Relaxed surfaces of CsTi2W8N40Si20 (Pm)

Miller indices refer to the conventional cell with roughly a = 7.7 Å, b = 13.0 Å, c = 10.1 Å, beta = 109.1°. A slab's termination, or an adsorbate's site, needn't be the most stable one. Unless it was free, the lattice is the bulk crystal's, which may come from another functional.

A (010) slab (2 Cs, 80 N, 40 Si, 4 Ti and 16 W atoms), relaxed in r2SCAN:
142
Lattice="10.0516 0 0 -5.026 14.5124 0 0 0 29.3783" pbc="T T F"
Cs -5.009 14.503 8.458
N 3.344 0.001 11.221
N 8.387 0 11.212
N 0.831 1.439 11.211
N 5.863 1.447 11.221
N 3.347 2.898 11.21
N 8.378 2.893 11.214
N 0.835 4.348 11.206
N 5.864 4.351 11.212
N -1.674 5.804 11.216
N 3.351 5.806 11.211
N 0.84 7.257 11.211
N 5.868 7.257 11.213
N -1.675 8.707 11.214
N 3.352 8.709 11.212
N 0.837 10.163 11.209
N 5.862 10.163 11.209
N -1.679 11.615 11.211
N 3.352 11.62 11.213
N -4.195 13.073 11.213
N 0.837 13.067 11.22
Si 4.189 1.451 11.746
Si 1.675 2.906 11.718
Si 6.696 2.902 11.719
Si -0.84 4.358 11.712
Si 4.186 4.357 11.706
Si 1.677 5.809 11.724
Si 6.703 5.808 11.731
Si -0.834 7.257 11.73
Si 4.192 7.257 11.727
Si 1.676 8.705 11.725
Si 6.704 8.704 11.73
Si -0.84 10.157 11.707
Si 4.186 10.155 11.711
Si -3.35 11.606 11.721
Si 1.669 11.612 11.716
Si -0.838 13.063 11.745
Si 1.685 0 11.784
Si 6.696 0.001 11.753
Si 9.209 1.456 11.779
Si 4.183 13.057 11.78
N 1.663 2.89 13.445
N 6.695 2.895 13.449
N -0.847 4.353 13.444
N 4.18 4.354 13.439
N 1.667 5.785 13.447
N 4.214 7.257 13.449
N 1.668 8.727 13.448
N -0.848 10.158 13.441
N 4.181 10.161 13.443
N -3.363 11.622 13.449
N 1.669 11.62 13.446
N 1.692 0 13.483
N 6.73 0.001 13.468
N 4.182 1.465 13.465
N 9.212 1.46 13.481
N 6.697 5.787 13.456
N -0.816 7.257 13.454
N 6.695 8.727 13.454
N -0.845 13.049 13.465
N 4.186 13.052 13.481
Ti 0.017 0 14.716
Ti 5.043 0.001 14.697
W 2.526 1.459 14.7
W 7.549 1.459 14.702
W -0.017 2.914 14.697
W 5.008 2.913 14.691
W 2.495 4.343 14.679
W 7.521 4.344 14.689
W 0.01 5.799 14.677
W 5.039 5.798 14.677
Ti -2.496 7.257 14.682
Ti 2.53 7.256 14.662
W 0.01 8.715 14.677
W 5.039 8.716 14.678
W -2.531 10.169 14.687
W 2.495 10.17 14.682
W -0.018 11.601 14.689
W 5.008 11.599 14.699
W -2.5 13.054 14.701
W 2.523 13.055 14.701
N 1.701 0.001 15.93
N 6.722 0 15.925
N 4.183 1.471 15.924
N 9.207 1.471 15.93
N 1.668 2.905 15.936
N 6.691 2.902 15.938
N -0.844 4.364 15.932
N 4.176 4.366 15.93
N 1.674 5.796 15.897
N 6.694 5.793 15.913
N -0.809 7.257 15.91
N 4.204 7.256 15.895
N 1.673 8.716 15.898
N 6.694 8.721 15.913
N 4.176 10.146 15.933
N -0.844 10.151 15.929
N -3.358 11.61 15.939
N 1.666 11.609 15.935
N -0.842 13.043 15.923
N 4.18 13.041 15.931
Si 6.704 0 17.648
Si 4.191 1.447 17.648
Si 1.67 5.8 17.598
Si 6.701 5.806 17.633
Si -0.843 7.257 17.625
Si 4.198 7.256 17.595
Si 1.67 8.712 17.599
Si 6.701 8.707 17.633
Si -0.836 13.064 17.647
Si 1.68 0 17.652
Si 9.215 1.449 17.653
Si 1.673 2.899 17.667
Si 6.699 2.9 17.671
Si 4.188 4.35 17.657
Si -0.844 4.355 17.663
Si -0.843 10.158 17.66
Si 4.188 10.162 17.661
Si -3.352 11.613 17.672
Si 1.673 11.614 17.666
Si 4.19 13.065 17.654
N 3.355 0 18.165
N 8.379 0 18.167
N 0.839 1.453 18.166
N 5.864 1.451 18.164
N 3.35 2.907 18.169
N 8.375 2.907 18.17
N 0.839 4.364 18.166
N 5.859 4.359 18.167
N -1.676 5.811 18.159
N 3.344 5.817 18.166
N 0.849 7.256 18.166
N 5.857 7.257 18.157
N -1.676 8.703 18.158
N 3.344 8.695 18.167
N 0.839 10.149 18.164
N 5.86 10.154 18.168
N -1.675 11.607 18.167
N 3.348 11.605 18.172
N -4.187 13.062 18.168
N 0.839 13.06 18.163
Cs 2.53 7.247 20.921

A (010) slab with O added as an adsorbate (2 Cs, 80 N, 1 O, 40 Si, 4 Ti and 16 W atoms), relaxed in r2SCAN with the first 81 atoms held:
143
Lattice="10.0516 0 0 5.0256 14.5124 0 0 0 29.3783" pbc="T T F"
Cs 5.043 14.503 7.208
N 3.344 0.001 9.971
N 8.387 0 9.962
N 0.831 1.439 9.961
N 5.863 1.447 9.971
N 3.347 2.898 9.96
N 8.378 2.893 9.964
N 10.887 4.348 9.956
N 5.864 4.351 9.962
N 3.351 5.806 9.961
N 8.377 5.804 9.966
N 5.868 7.257 9.963
N 10.891 7.257 9.961
N 3.352 8.709 9.962
N 8.377 8.707 9.964
N 5.862 10.163 9.959
N 10.888 10.163 9.959
N 8.372 11.615 9.961
N 13.404 11.62 9.963
N 5.857 13.073 9.963
N 10.888 13.067 9.97
Si 1.685 0 10.534
Si 6.696 0.001 10.503
Si 4.189 1.451 10.496
Si 9.209 1.456 10.529
Si 1.675 2.906 10.468
Si 6.696 2.902 10.469
Si 4.186 4.357 10.456
Si 9.212 4.358 10.462
Si 6.703 5.808 10.481
Si 11.728 5.809 10.474
Si 4.192 7.257 10.477
Si 9.217 7.257 10.48
Si 6.704 8.704 10.48
Si 11.727 8.705 10.475
Si 4.186 10.155 10.461
Si 9.211 10.157 10.457
Si 6.701 11.606 10.471
Si 11.721 11.612 10.466
Si 9.214 13.063 10.495
Si 14.235 13.057 10.53
N 1.692 0 12.233
N 6.73 0.001 12.218
N 4.182 1.465 12.215
N 9.212 1.46 12.231
N 1.663 2.89 12.195
N 6.695 2.895 12.199
N 4.18 4.354 12.189
N 9.205 4.353 12.194
N 6.697 5.787 12.206
N 11.719 5.785 12.197
N 4.214 7.257 12.199
N 9.235 7.257 12.204
N 6.695 8.727 12.204
N 11.72 8.727 12.198
N 4.181 10.161 12.193
N 9.204 10.158 12.191
N 6.689 11.622 12.199
N 11.72 11.62 12.196
N 9.206 13.049 12.215
N 14.238 13.052 12.231
Ti 5.043 0.001 13.447
W 5.008 2.913 13.441
W 10.034 2.914 13.447
W 2.495 4.343 13.429
W 7.521 4.344 13.439
W 5.039 5.798 13.427
W 10.062 5.799 13.427
Ti 2.53 7.256 13.412
Ti 7.556 7.257 13.432
W 5.039 8.716 13.428
W 10.062 8.715 13.427
W 7.521 10.169 13.437
W 12.547 10.17 13.432
W 5.008 11.599 13.449
W 10.034 11.601 13.439
Ti 0.017 0 13.466
W 2.526 1.459 13.45
W 7.549 1.459 13.452
W 7.552 13.054 13.451
W 12.575 13.055 13.451
N 4.195 4.383 14.542
N 11.73 5.795 14.643
N 4.21 7.261 14.641
N 9.243 7.258 14.647
N 11.72 8.721 14.647
N 1.709 0 14.671
N 6.728 0.004 14.67
N 4.184 1.473 14.674
N 9.208 1.472 14.669
N 1.678 2.903 14.688
N 6.699 2.9 14.688
N 9.209 4.362 14.677
N 6.694 5.791 14.664
N 6.688 8.724 14.658
N 4.179 10.148 14.676
N 9.208 10.151 14.674
N 6.695 11.612 14.686
N 11.719 11.611 14.68
N 9.209 13.04 14.666
N 14.233 13.04 14.675
Si 1.687 0.01 16.409
Si 6.705 0.011 16.406
Si 4.19 1.491 16.416
Si 9.22 1.461 16.406
Si 1.716 2.918 16.437
Si 6.674 2.926 16.44
Si 9.215 4.357 16.421
Si 6.67 5.779 16.405
Si 11.765 5.79 16.369
Si 4.188 7.217 16.377
Si 9.215 7.246 16.378
Si 6.697 8.695 16.392
Si 11.729 8.698 16.376
Si 4.186 10.149 16.416
Si 9.211 10.154 16.414
Si 6.701 11.612 16.427
Si 11.726 11.612 16.421
Si 9.217 13.072 16.401
Si 14.243 13.066 16.409
N 3.362 0.007 16.896
N 8.383 0.004 16.904
N 0.844 1.46 16.894
N 5.867 1.455 16.908
N 8.376 2.908 16.9
N 10.898 4.364 16.909
N 3.34 5.825 16.947
N 8.372 5.809 16.886
N 10.896 7.247 16.888
N 5.858 7.251 16.894
N 3.35 8.693 16.889
N 8.376 8.699 16.89
N 5.863 10.153 16.905
N 10.891 10.151 16.9
N 8.38 11.609 16.904
N 13.404 11.605 16.907
N 5.868 13.065 16.905
N 10.893 13.064 16.9
N 3.355 2.9 16.973
N 5.871 4.355 16.976
Si 4.191 4.358 17.625
O 4.11 4.46 19.174
Cs 2.513 6.365 20.09

A (010) slab (2 Cs, 80 N, 40 Si, 4 Ti and 16 W atoms), relaxed in r2SCAN with the first 81 atoms held:
142
Lattice="10.0516 0 0 5.0256 14.5124 0 0 0 29.3783" pbc="T T F"
Cs 5.043 14.503 7.208
N 3.344 0.001 9.971
N 8.387 0 9.962
N 0.831 1.439 9.961
N 5.863 1.447 9.971
N 3.347 2.898 9.96
N 8.378 2.893 9.964
N 10.887 4.348 9.956
N 5.864 4.351 9.962
N 3.351 5.806 9.961
N 8.377 5.804 9.966
N 5.868 7.257 9.963
N 10.891 7.257 9.961
N 3.352 8.709 9.962
N 8.377 8.707 9.964
N 5.862 10.163 9.959
N 10.888 10.163 9.959
N 8.372 11.615 9.961
N 13.404 11.62 9.963
N 5.857 13.073 9.963
N 10.888 13.067 9.97
Si 1.685 0 10.534
Si 6.696 0.001 10.503
Si 4.189 1.451 10.496
Si 9.209 1.456 10.529
Si 1.675 2.906 10.468
Si 6.696 2.902 10.469
Si 4.186 4.357 10.456
Si 9.212 4.358 10.462
Si 6.703 5.808 10.481
Si 11.728 5.809 10.474
Si 4.192 7.257 10.477
Si 9.217 7.257 10.48
Si 6.704 8.704 10.48
Si 11.727 8.705 10.475
Si 4.186 10.155 10.461
Si 9.211 10.157 10.457
Si 6.701 11.606 10.471
Si 11.721 11.612 10.466
Si 9.214 13.063 10.495
Si 14.235 13.057 10.53
N 1.692 0 12.233
N 6.73 0.001 12.218
N 4.182 1.465 12.215
N 9.212 1.46 12.231
N 1.663 2.89 12.195
N 6.695 2.895 12.199
N 4.18 4.354 12.189
N 9.205 4.353 12.194
N 6.697 5.787 12.206
N 11.719 5.785 12.197
N 4.214 7.257 12.199
N 9.235 7.257 12.204
N 6.695 8.727 12.204
N 11.72 8.727 12.198
N 4.181 10.161 12.193
N 9.204 10.158 12.191
N 6.689 11.622 12.199
N 11.72 11.62 12.196
N 9.206 13.049 12.215
N 14.238 13.052 12.231
Ti 5.043 0.001 13.447
W 5.008 2.913 13.441
W 10.034 2.914 13.447
W 2.495 4.343 13.429
W 7.521 4.344 13.439
W 5.039 5.798 13.427
W 10.062 5.799 13.427
Ti 2.53 7.256 13.412
Ti 7.556 7.257 13.432
W 5.039 8.716 13.428
W 10.062 8.715 13.427
W 7.521 10.169 13.437
W 12.547 10.17 13.432
W 5.008 11.599 13.449
W 10.034 11.601 13.439
Ti 0.017 0 13.466
W 2.526 1.459 13.45
W 7.549 1.459 13.452
W 7.552 13.054 13.451
W 12.575 13.055 13.451
N 11.726 5.796 14.646
N 4.204 7.256 14.646
N 11.725 8.717 14.647
N 1.701 0.001 14.68
N 6.723 0 14.675
N 4.182 1.472 14.674
N 9.207 1.472 14.68
N 1.668 2.905 14.686
N 6.692 2.902 14.688
N 4.176 4.366 14.68
N 9.208 4.364 14.683
N 6.694 5.792 14.663
N 9.242 7.257 14.659
N 6.695 8.722 14.663
N 4.176 10.145 14.683
N 9.208 10.151 14.679
N 6.693 11.611 14.689
N 11.717 11.609 14.685
N 9.209 13.043 14.673
N 14.232 13.041 14.682
Si 11.723 5.8 16.347
Si 4.199 7.257 16.346
Si 11.723 8.713 16.348
Si 1.68 0 16.401
Si 6.705 0 16.398
Si 4.191 1.447 16.398
Si 9.215 1.449 16.403
Si 1.674 2.899 16.417
Si 6.699 2.9 16.421
Si 4.188 4.35 16.407
Si 9.208 4.356 16.413
Si 6.701 5.807 16.383
Si 9.209 7.257 16.373
Si 6.702 8.708 16.382
Si 4.188 10.162 16.411
Si 9.209 10.158 16.41
Si 6.699 11.613 16.422
Si 11.724 11.614 16.416
Si 9.215 13.064 16.397
Si 14.241 13.065 16.405
N 3.356 0 16.915
N 8.379 0 16.917
N 0.839 1.453 16.916
N 5.865 1.451 16.913
N 3.35 2.907 16.918
N 8.376 2.907 16.92
N 5.859 4.359 16.915
N 10.891 4.364 16.916
N 3.343 5.817 16.915
N 8.376 5.811 16.909
N 5.857 7.257 16.906
N 10.9 7.256 16.913
N 3.344 8.696 16.919
N 8.377 8.703 16.907
N 10.891 10.15 16.915
N 5.86 10.154 16.918
N 8.377 11.608 16.916
N 13.4 11.605 16.922
N 5.864 13.062 16.918
N 10.89 13.061 16.913
Cs 12.499 7.225 19.663
